Relaxed point defects in Cd2Cu2GeZn5S10 (C2)

Each is one defect in a periodic cell, named by the atoms that it adds and removes. Nearby atoms may have rearranged, and its site needn't be the most stable one. Unless it was free, the lattice is the bulk crystal's, which may come from another functional.

One Cd vacancy (Cd11Cu12Ge6S60Zn30), relaxed in r2SCAN+rVV10:
119
Lattice="6.0012 8.1989 0.0024 6.0012 -8.1989 0.0024 -0.434 0 -24.3124" pbc="T T T"
S 1.371 -1.368 -23.664
S 7.547 -4.184 -23.629
S 7.54 1.269 -23.63
Cu 9.244 -2.679 -23.185
Cu 3.125 -0.048 -23.128
Cu 9.309 2.696 -23.098
S 5.09 -6.785 -22.564
S 4.985 -1.211 -22.392
S 5.01 4.252 -22.384
Ge 6.787 -5.522 -21.954
Ge 6.86 5.502 -21.991
Ge 6.839 -0.014 -21.923
S 2.694 -3.954 -21.504
S 8.696 -1.203 -21.482
S 2.68 1.527 -21.491
Cu 10.53 0.095 -20.814
Cu 4.469 -2.718 -20.721
Cu 4.467 2.76 -20.725
S 6.15 -4.198 -20.198
S 6.15 1.274 -20.182
S 6.15 6.735 -20.2
Cd 8.155 -2.752 -19.553
Cd 2.145 -0.007 -19.554
Cd 8.166 2.732 -19.552
S 4.014 -1.494 -18.853
S 10.034 1.229 -18.887
S 4.022 3.971 -18.846
Zn 5.689 -5.516 -18.243
Zn 5.686 -0.056 -18.224
Zn 5.698 5.418 -18.245
S 7.529 -1.307 -17.593
S 1.524 1.431 -17.59
S 7.529 4.158 -17.589
Zn 3.345 -2.712 -17.015
Zn 9.356 0.02 -17.039
Zn 3.344 2.754 -17.012
S 5.148 -4.088 -16.466
S 5.146 1.378 -16.456
S 5.151 6.845 -16.467
Zn 6.952 -2.733 -15.844
Zn 0.95 0.002 -15.845
Zn 6.953 2.731 -15.842
S 2.742 -1.361 -15.214
S 8.75 1.367 -15.229
S 2.743 4.105 -15.212
Zn 4.54 -5.459 -14.674
Zn 4.537 0.008 -14.663
Zn 4.541 5.475 -14.674
S 6.374 -6.756 -14.108
S 6.374 -1.291 -14.109
S 6.375 4.174 -14.11
Zn 2.178 -2.737 -13.406
Zn 8.184 -0.004 -13.416
Zn 2.178 2.729 -13.404
S 3.87 -4.22 -12.82
S 9.872 -1.487 -12.816
S 3.868 1.245 -12.808
Cd 5.783 -2.738 -12.153
Cd 5.783 2.728 -12.153
Cd 5.783 8.194 -12.153
S 7.696 -4.22 -11.487
S 1.694 -1.487 -11.49
S 7.699 1.245 -11.499
Zn 9.388 -2.737 -10.901
Zn 3.382 -0.004 -10.891
Zn 9.388 2.729 -10.903
S 5.192 -6.756 -10.199
S 5.192 -1.291 -10.197
S 5.192 4.174 -10.197
Zn 7.027 -5.459 -9.633
Zn 7.029 0.008 -9.644
Zn 7.025 5.475 -9.633
S 8.824 -1.361 -9.093
S 2.816 1.368 -9.078
S 8.824 4.105 -9.095
Zn 4.614 -2.733 -8.463
Zn 10.617 0.002 -8.462
Zn 4.613 2.731 -8.465
S 6.421 1.378 -7.851
S 6.419 -4.088 -7.841
S 6.416 6.845 -7.84
Zn 8.221 -2.712 -7.292
Zn 2.211 0.02 -7.268
Zn 8.222 2.754 -7.295
S 4.038 -1.307 -6.714
S 10.042 1.431 -6.717
S 4.038 4.158 -6.718
Zn 5.878 -5.516 -6.064
Zn 5.881 -0.056 -6.082
Zn 5.869 5.418 -6.062
S 7.553 -1.494 -5.454
S 7.545 3.971 -5.461
S 1.532 1.229 -5.42
Cd 3.411 -2.752 -4.754
Cd 9.423 -0.008 -4.753
Cd 3.4 2.732 -4.754
S 5.417 -4.198 -4.108
S 5.417 1.274 -4.125
S 5.418 6.735 -4.107
Cu 7.097 -2.718 -3.586
Cu 7.099 2.76 -3.582
Cu 1.037 0.095 -3.492
S 8.873 -3.954 -2.803
S 2.87 -1.203 -2.825
S 8.887 1.528 -2.816
Ge 4.78 -5.522 -2.353
Ge 4.728 -0.014 -2.384
Ge 4.706 5.501 -2.316
S 6.582 -1.211 -1.915
S 6.557 4.252 -1.923
S 6.476 -6.785 -1.742
Cu 8.442 -0.048 -1.179
Cu 2.257 2.696 -1.21
Cu 2.322 -2.679 -1.122
S 4.02 -4.184 -0.679
S 4.027 1.269 -0.678
S 10.196 -1.368 -0.643
Cd 6 -2.773 0.003
Cd 6 2.713 0.003
